Relaxed structures: P4/mmm TiAl(101) on P21 HfZrO4(10-2) [ferroelectric hafnia (210)]

4 cells of TiAl(101) on 1 of HfZrO4(10-2), with [10-1] along [010]; the film is strained by +2.5% and +1.2% in the plane and −0.5% along its normal. The learned potential PET-MAD placed the film on the substrate, for up to three pairs of terminations. DFT then relaxed up to 6 Å on each side of the interface, with the rest of the substrate held and the rest of the film rigid, and the same atoms of each slab alone.

The strained slab of P4/mmm TiAl(101) alone (20 Al and 20 Ti atoms), relaxed in r2SCAN+rVV10:
40
Lattice="5.0603 0 0 0 11.3616 0 0 0 22.4" pbc="T T F"
Al 1.389 0.294 6.572
Al 1.389 3.134 6.572
Al 1.389 5.975 6.572
Al 1.389 8.815 6.572
Ti 3.901 1.714 6.683
Ti 3.901 4.555 6.683
Ti 3.901 7.395 6.683
Ti 3.901 10.236 6.683
Al 2.957 0.294 8.899
Ti 0.433 1.714 8.908
Al 2.957 3.135 8.899
Ti 0.433 4.555 8.908
Al 2.957 5.975 8.899
Ti 0.433 7.395 8.908
Al 2.957 8.816 8.899
Ti 0.433 10.236 8.908
Al 4.556 0.295 11.198
Ti 2.026 1.715 11.198
Al 4.556 3.135 11.198
Ti 2.026 4.555 11.198
Al 4.556 5.975 11.198
Ti 2.026 7.396 11.198
Al 4.556 8.816 11.198
Ti 2.026 10.236 11.198
Al 1.111 0.295 13.493
Ti 3.643 1.713 13.47
Al 1.111 3.136 13.493
Ti 3.643 4.553 13.47
Al 1.111 5.976 13.493
Ti 3.643 7.394 13.47
Al 1.111 8.817 13.493
Ti 3.643 10.234 13.47
Ti 0.203 1.713 15.723
Ti 0.203 4.554 15.723
Ti 0.203 7.394 15.723
Ti 0.203 10.234 15.723
Al 2.709 0.291 15.836
Al 2.709 3.131 15.836
Al 2.709 5.972 15.836
Al 2.709 8.812 15.836
